Relaxed surfaces of Fe3B2O6 (Pnnm)

Miller indices refer to the conventional cell with roughly a = 4.6 Å, b = 5.5 Å, c = 8.6 Å. A slab's termination, or an adsorbate's site, needn't be the most stable one. Unless it was free, the lattice is the bulk crystal's, which may come from another functional.

A (011) slab with OH added as an adsorbate (B16Fe24HO49, net moment 1 μB), relaxed in r2SCAN+U with the first 28 atoms held:
90
Lattice="9.1954 0 0 0 10.223 0 0 0 22.1171" pbc="T T F"
O 3.605 1.999 6.035
O 8.203 1.998 6.038
O 1.725 3.515 5.98
O 6.325 3.515 5.978
O 3.283 7.11 6.035
O 7.882 7.11 6.035
O 0.566 8.626 5.981
O 5.162 8.626 5.978
Fe 4.555 0.243 6.272
Fe 9.155 0.243 6.273
B 2.292 2.295 6.269
B 6.891 2.295 6.271
Fe 2.333 5.355 6.271
Fe 6.931 5.355 6.272
B -0.001 7.405 6.268
B 4.595 7.406 6.269
O 1.494 1.407 6.998
O 6.09 1.407 6.996
O 0.798 6.518 6.998
O 5.396 6.519 6.995
Fe 0.126 3.093 7.367
Fe 4.723 3.093 7.365
Fe 2.166 8.203 7.368
Fe 6.763 8.205 7.363
O 3.327 4.678 7.932
O 7.924 4.677 7.932
O 3.562 9.788 7.932
O 8.159 9.788 7.932
B 2.576 3.797 8.721
B 7.176 3.774 8.694
B 4.312 8.89 8.692
B 8.915 8.899 8.705
O 5.835 3.931 8.892
O 1.229 3.962 8.922
Fe 0.018 5.925 8.933
Fe 4.625 5.911 8.939
O 1.063 9.058 8.896
O 5.656 9.053 8.896
Fe 2.274 0.8 8.959
Fe 6.865 0.802 8.966
O 3.261 2.659 9.116
O 7.873 2.655 9.112
O 3.623 7.753 9.072
O 8.228 7.765 9.11
O 5.949 6.351 10.447
O 5.579 1.23 10.528
O 0.967 1.259 10.494
O 1.273 6.377 10.559
Fe 6.877 8.233 10.634
Fe 4.572 3.08 10.66
Fe 9.18 3.091 10.669
O 3.32 5.05 10.698
O 7.995 5.102 10.748
Fe 2.377 8.207 10.677
O 3.543 10.175 10.73
O 8.138 10.182 10.726
B 0.287 0.125 10.922
B 6.633 5.241 10.893
B 4.887 0.099 10.95
B 2.007 5.257 10.952
O 5.887 4.342 11.656
O 5.625 9.429 11.728
O 1.045 9.479 11.702
O 1.233 4.415 11.779
Fe 4.462 5.906 12.243
Fe 9.15 5.976 12.235
Fe 2.447 0.823 12.261
Fe 7.038 0.772 12.281
O 3.158 7.531 12.419
O 7.818 7.553 12.49
O 3.828 2.522 12.603
O 8.419 2.487 12.601
B 0.036 1.622 13.348
B 4.612 1.625 13.343
Fe 6.877 3.636 13.285
B 6.989 6.698 13.25
Fe 2.343 3.714 13.398
Fe 4.485 8.722 13.436
Fe 0.128 8.784 13.39
O 7.626 5.478 13.514
O 1.023 6.997 13.474
O 5.706 6.973 13.52
O 4.034 0.424 13.642
O 5.929 1.915 13.583
O 1.34 1.95 13.575
B 2.49 6.882 13.594
O 8.673 0.398 13.654
O 2.961 5.502 13.689
O 2.992 7.731 14.721
H 3.251 7.189 15.469

A (011) slab with OH added as an adsorbate (B16Fe24HO49, net moment 1 μB), relaxed in r2SCAN+U with the first 28 atoms held:
90
Lattice="9.1954 0 0 0 10.223 0 0 0 22.1171" pbc="T T F"
O 3.605 1.999 6.035
O 8.203 1.998 6.038
O 1.725 3.515 5.98
O 6.325 3.515 5.978
O 3.283 7.11 6.035
O 7.882 7.11 6.035
O 0.566 8.626 5.981
O 5.162 8.626 5.978
Fe 4.555 0.243 6.272
Fe 9.155 0.243 6.273
B 2.292 2.295 6.269
B 6.891 2.295 6.271
Fe 2.333 5.355 6.271
Fe 6.931 5.355 6.272
B -0.001 7.405 6.268
B 4.595 7.406 6.269
O 1.494 1.407 6.998
O 6.09 1.407 6.996
O 0.798 6.518 6.998
O 5.396 6.519 6.995
Fe 0.126 3.093 7.367
Fe 4.723 3.093 7.365
Fe 2.166 8.203 7.368
Fe 6.763 8.205 7.363
O 3.327 4.678 7.932
O 7.924 4.677 7.932
O 3.562 9.788 7.932
O 8.159 9.788 7.932
B 2.573 3.782 8.695
B 7.177 3.782 8.702
B 4.313 8.882 8.686
B 8.909 8.912 8.731
Fe 2.267 0.808 8.931
O 1.229 3.929 8.881
O 5.831 3.935 8.883
O 1.06 9.086 8.948
O 5.651 9.051 8.906
Fe 6.858 0.8 8.951
Fe 0.01 5.919 8.958
Fe 4.619 5.916 8.957
O 3.26 2.639 9.086
O 7.862 2.652 9.122
O 3.611 7.755 9.057
O 8.221 7.785 9.135
O 5.564 1.233 10.499
O 1.325 6.337 10.452
O 5.934 6.353 10.48
O 1.025 1.299 10.581
Fe 4.594 3.115 10.601
Fe 9.132 3.14 10.678
O 3.357 5.035 10.674
O 7.961 5.065 10.727
Fe 2.336 8.166 10.682
Fe 6.902 8.199 10.7
O 3.516 10.21 10.757
O 8.169 10.216 10.755
B 4.881 0.113 10.942
B 2.019 5.22 10.884
B 6.617 5.23 10.91
B 0.298 0.173 10.979
O 1.268 4.332 11.662
O 5.855 4.326 11.662
O 5.602 9.456 11.736
O 1.065 9.572 11.816
Fe 2.413 0.817 12.224
Fe 4.411 5.898 12.248
Fe 6.996 0.79 12.291
Fe 9.127 5.968 12.262
O 3.093 7.544 12.402
O 3.683 2.462 12.48
O 7.692 7.627 12.609
O 8.351 2.493 12.654
B 4.501 1.626 13.265
Fe 6.829 3.684 13.334
B 6.897 6.715 13.315
B 9.155 1.6 13.362
Fe 2.24 3.753 13.355
Fe 4.474 8.675 13.426
Fe 0.033 8.755 13.442
O 3.886 0.413 13.54
O 1.302 1.888 13.501
O 5.787 1.932 13.544
O 5.584 6.974 13.541
O 0.985 7.058 13.539
O 7.485 5.498 13.602
B 2.415 6.912 13.604
O 8.588 0.4 13.703
O 2.879 5.515 13.677
O 2.999 7.755 14.715
H 3.25 7.215 15.468

A (011) slab with OH added as an adsorbate (B16Fe24HO49, net moment 1 μB), relaxed in r2SCAN+U with the first 28 atoms held:
90
Lattice="9.1954 0 0 0 10.223 0 0 0 22.1171" pbc="T T F"
O 3.605 1.999 6.035
O 8.203 1.998 6.038
O 1.725 3.515 5.98
O 6.325 3.515 5.978
O 3.283 7.11 6.035
O 7.882 7.11 6.035
O 0.566 8.626 5.981
O 5.162 8.626 5.978
Fe 4.555 0.243 6.272
Fe 9.155 0.243 6.273
B 2.292 2.295 6.269
B 6.891 2.295 6.271
Fe 2.333 5.355 6.271
Fe 6.931 5.355 6.272
B -0.001 7.405 6.268
B 4.595 7.406 6.269
O 1.494 1.407 6.998
O 6.09 1.407 6.996
O 0.798 6.518 6.998
O 5.396 6.519 6.995
Fe 0.126 3.093 7.367
Fe 4.723 3.093 7.365
Fe 2.166 8.203 7.368
Fe 6.763 8.205 7.363
O 3.327 4.678 7.932
O 7.924 4.677 7.932
O 3.562 9.788 7.932
O 8.159 9.788 7.932
B 2.583 3.772 8.693
B 7.173 3.795 8.72
B 4.32 8.896 8.697
B 8.905 8.896 8.708
O 1.24 3.92 8.889
O 5.828 3.965 8.922
Fe 0.013 5.915 8.938
Fe 4.627 5.922 8.935
O 1.056 9.054 8.891
O 5.662 9.062 8.898
Fe 2.278 0.803 8.957
Fe 6.866 0.801 8.965
O 3.286 2.65 9.1
O 7.855 2.662 9.126
O 3.636 7.755 9.076
O 8.215 7.77 9.126
O 1.347 6.333 10.418
O 5.586 1.244 10.528
O 0.975 1.256 10.498
O 5.881 6.396 10.554
Fe 2.294 8.2 10.616
Fe 4.587 3.08 10.662
Fe 9.17 3.095 10.665
O 3.384 5.06 10.718
O 7.924 5.089 10.741
Fe 6.941 8.238 10.703
O 3.553 10.184 10.727
O 8.148 10.179 10.734
B 0.297 0.123 10.922
B 4.895 0.109 10.946
B 2.027 5.228 10.883
B 6.596 5.273 10.952
O 1.284 4.347 11.665
O 5.637 9.45 11.731
O 1.063 9.462 11.682
O 5.822 4.419 11.763
Fe 4.424 5.926 12.236
Fe 9.148 5.956 12.244
Fe 2.458 0.819 12.252
Fe 7.045 0.789 12.289
O 3.243 7.499 12.33
O 3.834 2.535 12.597
O 8.419 2.49 12.617
O 7.747 7.622 12.637
B 0.036 1.612 13.346
B 4.623 1.645 13.342
Fe 2.291 3.692 13.321
B 6.96 6.696 13.319
Fe 6.917 3.671 13.353
Fe 0.132 8.754 13.38
Fe 4.531 8.75 13.419
B 2.52 6.9 13.543
O 5.62 6.925 13.475
O 1.11 7.024 13.456
O 4.048 0.439 13.636
O 8.683 0.386 13.641
O 1.345 1.937 13.571
O 5.935 1.941 13.586
O 3.044 5.486 13.581
O 7.558 5.498 13.643
O 3.089 7.721 14.655
H 3.336 7.187 15.412

A (011) slab with OH added as an adsorbate (B16Fe24HO49, net moment 1 μB), relaxed in r2SCAN+U with the first 28 atoms held:
90
Lattice="9.1954 0 0 0 10.223 0 0 0 22.1171" pbc="T T F"
O 3.605 1.999 6.035
O 8.203 1.998 6.038
O 1.725 3.515 5.98
O 6.325 3.515 5.978
O 3.283 7.11 6.035
O 7.882 7.11 6.035
O 0.566 8.626 5.981
O 5.162 8.626 5.978
Fe 4.555 0.243 6.272
Fe 9.155 0.243 6.273
B 2.292 2.295 6.269
B 6.891 2.295 6.271
Fe 2.333 5.355 6.271
Fe 6.931 5.355 6.272
B -0.001 7.405 6.268
B 4.595 7.406 6.269
O 1.494 1.407 6.998
O 6.09 1.407 6.996
O 0.798 6.518 6.998
O 5.396 6.519 6.995
Fe 0.126 3.093 7.367
Fe 4.723 3.093 7.365
Fe 2.166 8.203 7.368
Fe 6.763 8.205 7.363
O 3.327 4.678 7.932
O 7.924 4.677 7.932
O 3.562 9.788 7.932
O 8.159 9.788 7.932
B 2.571 3.79 8.702
B 7.173 3.778 8.698
B 4.311 8.912 8.717
B 8.902 8.895 8.712
O 5.829 3.937 8.881
O 1.226 3.958 8.887
O 1.062 9.044 8.922
O 5.652 9.049 8.893
Fe 2.261 0.811 8.95
Fe 6.847 0.805 8.967
Fe 0 5.921 8.958
Fe 4.625 5.918 8.957
O 3.25 2.651 9.103
O 7.861 2.652 9.113
O 8.218 7.769 9.116
O 3.604 7.795 9.165
O 1.393 6.447 10.437
O 5.502 1.221 10.49
O 0.96 1.255 10.507
O 5.956 6.369 10.453
Fe 4.58 3.111 10.649
Fe 9.175 3.138 10.664
O 3.38 5.08 10.659
O 7.993 5.099 10.715
Fe 2.334 8.214 10.695
Fe 6.913 8.217 10.705
O 3.498 10.103 10.714
O 8.117 10.19 10.718
B 0.264 0.121 10.896
B 4.853 0.081 10.936
B 2.052 5.291 10.88
B 6.644 5.251 10.891
O 1.279 4.421 11.639
O 5.887 4.354 11.648
O 1.028 9.414 11.621
O 5.606 9.45 11.722
Fe 4.465 5.925 12.23
Fe 7.005 0.81 12.271
Fe 2.408 0.866 12.25
Fe 9.112 5.966 12.288
O 3.116 7.589 12.307
O 3.785 2.547 12.565
O 8.374 2.525 12.58
O 7.709 7.644 12.612
B 0.005 1.664 13.306
B 4.576 1.659 13.308
Fe 6.856 3.699 13.331
Fe 2.288 3.771 13.326
B 6.9 6.747 13.319
Fe 0.075 8.788 13.386
Fe 4.481 8.753 13.421
O 1.307 2 13.538
O 5.586 7.016 13.53
O 1.018 7.081 13.499
O 8.669 0.424 13.587
O 3.995 0.452 13.595
O 5.889 1.949 13.555
O 7.482 5.527 13.614
O 2.922 5.562 13.619
B 2.431 6.921 13.578
O 3.027 7.777 14.655
H 3.348 7.226 15.372

A (011) slab with O added as an adsorbate (B16Fe24O49, net moment 2 μB), relaxed in r2SCAN+U with the first 28 atoms held:
89
Lattice="9.1954 0 0 0 10.223 0 0 0 22.1171" pbc="T T F"
O 3.605 1.999 6.035
O 8.203 1.998 6.038
O 1.725 3.515 5.98
O 6.325 3.515 5.978
O 3.283 7.11 6.035
O 7.882 7.11 6.035
O 0.566 8.626 5.981
O 5.162 8.626 5.978
Fe 4.555 0.243 6.272
Fe 9.155 0.243 6.273
B 2.292 2.295 6.269
B 6.891 2.295 6.271
Fe 2.333 5.355 6.271
Fe 6.931 5.355 6.272
B -0.001 7.405 6.268
B 4.595 7.406 6.269
O 1.494 1.407 6.998
O 6.09 1.407 6.996
O 0.798 6.518 6.998
O 5.396 6.519 6.995
Fe 0.126 3.093 7.367
Fe 4.723 3.093 7.365
Fe 2.166 8.203 7.368
Fe 6.763 8.205 7.363
O 3.327 4.678 7.932
O 7.924 4.677 7.932
O 3.562 9.788 7.932
O 8.159 9.788 7.932
B 2.583 3.778 8.703
B 7.176 3.788 8.716
B 4.327 8.885 8.673
B 8.898 8.891 8.706
O 1.239 3.925 8.904
O 5.832 3.95 8.92
Fe 0.02 5.909 8.95
Fe 4.64 5.914 8.929
O 1.048 9.053 8.893
O 5.662 9.058 8.907
Fe 2.282 0.81 8.961
Fe 6.867 0.8 8.965
O 3.64 7.731 8.995
O 3.284 2.652 9.107
O 7.865 2.656 9.119
O 8.211 7.765 9.126
O 0.964 1.236 10.521
O 5.613 1.247 10.544
O 1.326 6.326 10.476
O 5.911 6.363 10.531
Fe 2.295 8.226 10.541
O 3.557 0.013 10.712
Fe 4.584 3.069 10.675
Fe 9.158 3.082 10.684
O 3.36 5.024 10.735
Fe 6.927 8.229 10.706
O 8.134 10.162 10.741
O 7.933 5.045 10.755
B 0.283 0.097 10.933
B 2.008 5.216 10.916
B 4.895 0.128 10.953
B 6.602 5.236 10.95
O 1.273 4.331 11.706
O 1.049 9.418 11.674
O 5.808 4.4 11.76
O 5.618 9.46 11.763
O 3.59 7.625 11.869
Fe 2.434 0.809 12.245
Fe 4.404 5.976 12.181
Fe 7.053 0.775 12.309
Fe 9.131 5.929 12.274
O 3.824 2.485 12.63
O 8.406 2.485 12.65
O 7.771 7.618 12.632
B 4.617 1.578 13.349
Fe 2.315 3.686 13.333
B 6.947 6.726 13.317
Fe 4.385 8.629 13.3
B 0.04 1.608 13.363
Fe 6.878 3.655 13.366
Fe 0.171 8.739 13.424
O 5.611 7.004 13.468
O 4.048 0.345 13.592
O 8.706 0.369 13.641
O 1.349 1.935 13.578
O 5.919 1.89 13.614
O 3.021 5.538 13.61
O 7.49 5.505 13.637
O 1.061 6.945 13.606
B 2.4 6.792 13.911
O 3.096 7.835 14.436

A (011) slab with O added as an adsorbate (B16Fe24O49), relaxed in r2SCAN+U with the first 28 atoms held:
89
Lattice="9.1954 0 0 0 10.223 0 0 0 22.1171" pbc="T T F"
O 3.605 1.999 6.035
O 8.203 1.998 6.038
O 1.725 3.515 5.98
O 6.325 3.515 5.978
O 3.283 7.11 6.035
O 7.882 7.11 6.035
O 0.566 8.626 5.981
O 5.162 8.626 5.978
Fe 4.555 0.243 6.272
Fe 9.155 0.243 6.273
B 2.292 2.295 6.269
B 6.891 2.295 6.271
Fe 2.333 5.355 6.271
Fe 6.931 5.355 6.272
B -0.001 7.405 6.268
B 4.595 7.406 6.269
O 1.494 1.407 6.998
O 6.09 1.407 6.996
O 0.798 6.518 6.998
O 5.396 6.519 6.995
Fe 0.126 3.093 7.367
Fe 4.723 3.093 7.365
Fe 2.166 8.203 7.368
Fe 6.763 8.205 7.363
O 3.327 4.678 7.932
O 7.924 4.677 7.932
O 3.562 9.788 7.932
O 8.159 9.788 7.932
B 2.576 3.794 8.714
B 7.175 3.782 8.708
B 4.316 8.896 8.685
B 8.895 8.89 8.713
O 5.831 3.939 8.895
O 1.227 3.951 8.901
O 1.057 9.038 8.921
O 5.652 9.039 8.901
Fe 2.272 0.823 8.955
Fe 6.853 0.804 8.97
Fe 0.002 5.91 8.964
Fe 4.633 5.902 8.969
O 3.258 2.651 9.105
O 7.865 2.654 9.122
O 3.599 7.761 9.054
O 8.213 7.763 9.12
O 0.954 1.226 10.535
O 5.548 1.222 10.514
O 1.381 6.419 10.468
O 5.925 6.361 10.512
Fe 2.325 8.202 10.579
Fe 4.573 3.098 10.668
Fe 9.161 3.111 10.689
O 3.355 5.014 10.659
O 7.96 5.076 10.744
Fe 6.906 8.208 10.718
O 3.508 10.172 10.668
O 8.122 10.151 10.736
B 0.27 0.082 10.919
B 4.856 0.094 10.93
B 6.612 5.236 10.941
B 2.043 5.259 10.899
O 1.048 9.368 11.627
O 5.849 4.346 11.7
O 1.269 4.401 11.685
O 5.577 9.442 11.742
O 3.463 7.701 11.892
Fe 2.409 0.825 12.241
Fe 7.019 0.769 12.295
Fe 9.095 5.923 12.315
Fe 4.39 5.955 12.277
O 3.788 2.488 12.615
O 8.377 2.494 12.627
O 7.759 7.627 12.615
B 0.017 1.62 13.33
B 4.586 1.577 13.325
Fe 2.287 3.713 13.341
B 6.912 6.772 13.332
Fe 4.342 8.607 13.33
Fe 6.846 3.67 13.353
Fe 0.155 8.736 13.426
O 4.013 0.344 13.563
O 8.699 0.369 13.59
O 5.891 1.885 13.584
O 1.32 1.956 13.557
O 7.434 5.527 13.625
O 1.009 6.949 13.637
O 5.617 7.116 13.563
O 2.952 5.532 13.701
B 2.349 6.786 13.966
O 3.035 7.846 14.471

A (011) slab with O2H added as an adsorbate (B16Fe24HO50, net moment 1 μB), relaxed in r2SCAN+U with the first 28 atoms held:
91
Lattice="9.1954 0 0 0 10.223 0 0 0 22.1171" pbc="T T F"
O 3.605 1.999 6.035
O 8.203 1.998 6.038
O 1.725 3.515 5.98
O 6.325 3.515 5.978
O 3.283 7.11 6.035
O 7.882 7.11 6.035
O 0.566 8.626 5.981
O 5.162 8.626 5.978
Fe 4.555 0.243 6.272
Fe 9.155 0.243 6.273
B 2.292 2.295 6.269
B 6.891 2.295 6.271
Fe 2.333 5.355 6.271
Fe 6.931 5.355 6.272
B -0.001 7.405 6.268
B 4.595 7.406 6.269
O 1.494 1.407 6.998
O 6.09 1.407 6.996
O 0.798 6.518 6.998
O 5.396 6.519 6.995
Fe 0.126 3.093 7.367
Fe 4.723 3.093 7.365
Fe 2.166 8.203 7.368
Fe 6.763 8.205 7.363
O 3.327 4.678 7.932
O 7.924 4.677 7.932
O 3.562 9.788 7.932
O 8.159 9.788 7.932
B 2.569 3.79 8.702
B 7.174 3.778 8.699
B 4.309 8.912 8.72
B 8.9 8.895 8.713
O 5.829 3.939 8.881
O 1.225 3.959 8.888
O 1.06 9.04 8.929
O 5.651 9.046 8.893
Fe 2.26 0.81 8.957
Fe 6.846 0.806 8.969
Fe 0.002 5.919 8.95
Fe 4.619 5.922 8.956
O 3.247 2.65 9.101
O 7.862 2.65 9.111
O 8.214 7.769 9.114
O 3.598 7.799 9.17
O 1.387 6.446 10.426
O 0.96 1.249 10.516
O 5.495 1.226 10.484
O 5.949 6.374 10.453
Fe 4.571 3.111 10.649
Fe 9.177 3.13 10.667
O 3.376 5.086 10.659
O 7.975 5.085 10.698
Fe 2.315 8.217 10.69
Fe 6.916 8.222 10.708
O 3.492 10.106 10.715
O 8.114 10.189 10.723
B 0.26 0.117 10.909
B 4.847 0.088 10.933
B 6.627 5.247 10.882
B 2.047 5.293 10.879
O 1.278 4.425 11.642
O 5.873 4.356 11.644
O 1.021 9.411 11.636
O 5.603 9.456 11.718
Fe 4.466 5.934 12.229
Fe 9.058 5.953 12.249
Fe 7.011 0.804 12.282
Fe 2.401 0.868 12.265
O 3.088 7.591 12.319
O 8.374 2.532 12.583
O 3.781 2.553 12.57
O 7.705 7.666 12.616
B 0.007 1.674 13.315
B 4.581 1.664 13.301
Fe 6.852 3.707 13.328
Fe 2.293 3.79 13.333
B 6.883 6.776 13.312
Fe 4.48 8.762 13.401
B 2.376 6.889 13.544
O 0.98 6.991 13.462
O 5.567 7.054 13.522
Fe 0.124 8.782 13.452
O 8.674 0.434 13.6
O 4.007 0.454 13.587
O 1.306 2.02 13.553
O 5.892 1.957 13.553
O 7.444 5.545 13.603
O 2.956 5.584 13.637
O 2.91 7.759 14.712
O 2.01 8.916 14.852
H 1.824 8.863 15.8

A (011) slab with O2H added as an adsorbate (B16Fe24HO50, net moment 1 μB), relaxed in r2SCAN+U with the first 28 atoms held:
91
Lattice="9.1954 0 0 0 10.223 0 0 0 22.1171" pbc="T T F"
O 3.605 1.999 6.035
O 8.203 1.998 6.038
O 1.725 3.515 5.98
O 6.325 3.515 5.978
O 3.283 7.11 6.035
O 7.882 7.11 6.035
O 0.566 8.626 5.981
O 5.162 8.626 5.978
Fe 4.555 0.243 6.272
Fe 9.155 0.243 6.273
B 2.292 2.295 6.269
B 6.891 2.295 6.271
Fe 2.333 5.355 6.271
Fe 6.931 5.355 6.272
B -0.001 7.405 6.268
B 4.595 7.406 6.269
O 1.494 1.407 6.998
O 6.09 1.407 6.996
O 0.798 6.518 6.998
O 5.396 6.519 6.995
Fe 0.126 3.093 7.367
Fe 4.723 3.093 7.365
Fe 2.166 8.203 7.368
Fe 6.763 8.205 7.363
O 3.327 4.678 7.932
O 7.924 4.677 7.932
O 3.562 9.788 7.932
O 8.159 9.788 7.932
B 2.585 3.781 8.706
B 7.172 3.79 8.711
B 4.32 8.898 8.701
B 8.909 8.897 8.698
Fe 2.26 0.812 8.947
O 1.237 3.922 8.894
O 5.828 3.959 8.901
Fe 0.029 5.904 8.943
O 1.057 9.066 8.889
O 5.662 9.067 8.913
Fe 6.863 0.808 8.964
Fe 4.624 5.916 8.961
O 3.277 2.644 9.105
O 7.854 2.661 9.126
O 3.636 7.76 9.088
O 8.224 7.768 9.113
O 1.36 6.338 10.427
O 0.943 1.268 10.504
O 5.589 1.233 10.557
O 5.924 6.371 10.575
Fe 2.253 8.21 10.6
Fe 4.572 3.099 10.663
Fe 9.173 3.132 10.682
O 3.384 5.023 10.658
O 7.967 5.077 10.734
Fe 6.974 8.22 10.696
O 3.525 10.214 10.728
O 8.112 10.189 10.743
B 0.265 0.132 10.932
B 4.863 0.124 10.94
B 2.054 5.229 10.884
B 6.629 5.23 10.948
O 5.873 4.317 11.694
O 1.311 4.368 11.698
O 5.57 9.421 11.742
O 1.032 9.477 11.682
Fe 2.394 0.884 12.209
Fe 4.487 5.933 12.233
Fe 9.125 5.981 12.235
Fe 7.056 0.818 12.295
O 3.203 7.608 12.336
O 8.399 2.536 12.638
O 7.769 7.674 12.612
O 3.802 2.47 12.656
B 6.954 6.809 13.339
Fe 4.522 8.674 13.256
B 4.602 1.582 13.372
B 0.032 1.669 13.366
Fe 6.875 3.69 13.361
Fe 2.344 3.786 13.362
B 2.473 6.926 13.532
O 1.084 7.015 13.463
Fe 0.202 8.808 13.486
O 5.907 1.884 13.612
O 1.342 1.999 13.583
O 7.455 5.556 13.607
O 5.654 7.159 13.614
O 4.03 0.333 13.658
O 8.686 0.441 13.654
O 3.057 5.609 13.657
O 3.041 7.902 14.667
H 2.619 9.772 14.761
O 2.057 8.975 14.869

A (011) slab with O2H added as an adsorbate (B16Fe24HO50, net moment 1 μB), relaxed in r2SCAN+U with the first 28 atoms held:
91
Lattice="9.1954 0 0 0 10.223 0 0 0 22.1171" pbc="T T F"
O 3.605 1.999 6.035
O 8.203 1.998 6.038
O 1.725 3.515 5.98
O 6.325 3.515 5.978
O 3.283 7.11 6.035
O 7.882 7.11 6.035
O 0.566 8.626 5.981
O 5.162 8.626 5.978
Fe 4.555 0.243 6.272
Fe 9.155 0.243 6.273
B 2.292 2.295 6.269
B 6.891 2.295 6.271
Fe 2.333 5.355 6.271
Fe 6.931 5.355 6.272
B -0.001 7.405 6.268
B 4.595 7.406 6.269
O 1.494 1.407 6.998
O 6.09 1.407 6.996
O 0.798 6.518 6.998
O 5.396 6.519 6.995
Fe 0.126 3.093 7.367
Fe 4.723 3.093 7.365
Fe 2.166 8.203 7.368
Fe 6.763 8.205 7.363
O 3.327 4.678 7.932
O 7.924 4.677 7.932
O 3.562 9.788 7.932
O 8.159 9.788 7.932
B 2.573 3.791 8.709
B 7.177 3.786 8.705
B 4.311 8.893 8.7
B 8.909 8.892 8.699
Fe 6.867 0.808 8.948
O 5.831 3.95 8.896
O 1.23 3.953 8.917
Fe 4.635 5.914 8.945
O 5.656 9.048 8.89
O 1.058 9.054 8.888
Fe 2.266 0.81 8.956
Fe 0.034 5.911 8.971
O 3.262 2.659 9.106
O 7.866 2.665 9.127
O 3.624 7.757 9.103
O 8.226 7.762 9.115
O 0.929 1.263 10.485
O 5.538 1.254 10.458
O 5.945 6.362 10.503
Fe 4.592 3.112 10.634
O 1.32 6.33 10.553
Fe 2.3 8.221 10.635
Fe 9.143 3.121 10.719
O 3.37 5.066 10.717
Fe 6.914 8.23 10.669
O 3.508 10.178 10.687
O 8.093 10.194 10.702
O 7.978 5.071 10.75
B 0.242 0.131 10.89
B 4.849 0.128 10.888
B 6.63 5.228 10.933
B 2.031 5.215 10.962
O 0.989 9.451 11.647
O 5.863 4.346 11.686
O 5.603 9.476 11.675
O 1.331 4.322 11.786
Fe 2.359 0.818 12.218
Fe 7.007 0.866 12.229
Fe 4.478 5.99 12.188
Fe 9.052 5.912 12.311
O 3.767 2.459 12.458
O 8.332 2.577 12.622
O 7.669 7.627 12.636
O 3.088 7.686 12.562
B 4.524 1.608 13.306
B 9.175 1.697 13.314
B 2.288 6.812 13.292
Fe 4.617 8.822 13.346
Fe 9.19 8.829 13.329
Fe 2.456 3.687 13.371
B 6.869 6.746 13.367
O 5.838 1.877 13.538
O 1.298 1.979 13.514
Fe 6.692 3.688 13.482
O 3.934 0.408 13.61
O 8.624 0.458 13.594
O 2.882 5.601 13.582
O 5.548 7.046 13.593
O 0.982 7.083 13.557
O 7.423 5.525 13.664
O 3.489 3.396 14.945
O 4.69 4.145 14.868
H 4.355 5.063 14.864

A (011) slab with O2H added as an adsorbate (B16Fe24HO50, net moment 1 μB), relaxed in r2SCAN+U with the first 28 atoms held:
91
Lattice="9.1954 0 0 0 10.223 0 0 0 22.1171" pbc="T T F"
O 3.605 1.999 6.035
O 8.203 1.998 6.038
O 1.725 3.515 5.98
O 6.325 3.515 5.978
O 3.283 7.11 6.035
O 7.882 7.11 6.035
O 0.566 8.626 5.981
O 5.162 8.626 5.978
Fe 4.555 0.243 6.272
Fe 9.155 0.243 6.273
B 2.292 2.295 6.269
B 6.891 2.295 6.271
Fe 2.333 5.355 6.271
Fe 6.931 5.355 6.272
B -0.001 7.405 6.268
B 4.595 7.406 6.269
O 1.494 1.407 6.998
O 6.09 1.407 6.996
O 0.798 6.518 6.998
O 5.396 6.519 6.995
Fe 0.126 3.093 7.367
Fe 4.723 3.093 7.365
Fe 2.166 8.203 7.368
Fe 6.763 8.205 7.363
O 3.327 4.678 7.932
O 7.924 4.677 7.932
O 3.562 9.788 7.932
O 8.159 9.788 7.932
B 2.572 3.79 8.705
B 7.176 3.787 8.703
B 4.309 8.893 8.702
B 8.909 8.894 8.702
Fe 6.862 0.805 8.945
O 1.229 3.954 8.913
O 5.831 3.954 8.889
Fe 4.634 5.919 8.944
O 5.654 9.045 8.894
O 1.058 9.06 8.894
Fe 2.264 0.809 8.953
Fe 0.036 5.911 8.973
O 3.257 2.653 9.098
O 7.861 2.663 9.128
O 3.62 7.759 9.109
O 8.226 7.765 9.12
O 5.539 1.245 10.456
O 0.935 1.26 10.517
O 5.947 6.364 10.51
Fe 4.614 3.113 10.612
O 1.308 6.321 10.569
Fe 2.299 8.208 10.642
Fe 9.14 3.126 10.712
O 3.372 5.08 10.713
Fe 6.91 8.231 10.675
O 3.503 10.178 10.688
O 8.096 10.19 10.716
O 7.978 5.072 10.754
B 0.242 0.124 10.909
B 4.845 0.127 10.892
B 6.63 5.23 10.941
B 2.034 5.209 10.964
O 5.863 4.347 11.69
O 0.993 9.441 11.662
O 5.593 9.478 11.688
O 1.353 4.291 11.778
Fe 2.346 0.818 12.207
Fe 7.004 0.874 12.226
Fe 4.477 5.992 12.186
Fe 9.044 5.913 12.309
O 3.736 2.464 12.446
O 8.317 2.583 12.64
O 7.662 7.638 12.645
O 3.081 7.652 12.581
B 4.498 1.615 13.321
B 9.153 1.719 13.338
B 2.279 6.775 13.309
Fe 4.592 8.825 13.345
Fe 9.19 8.818 13.339
Fe 2.449 3.609 13.422
B 6.861 6.753 13.375
O 5.817 1.866 13.52
Fe 6.648 3.701 13.52
O 3.892 0.418 13.614
O 8.65 0.464 13.602
O 1.276 2.044 13.58
O 2.855 5.55 13.588
O 0.976 7.063 13.576
O 5.539 7.05 13.601
O 7.418 5.535 13.668
H 4.452 5.043 14.827
O 3.647 3.307 14.928
O 4.825 4.144 14.888
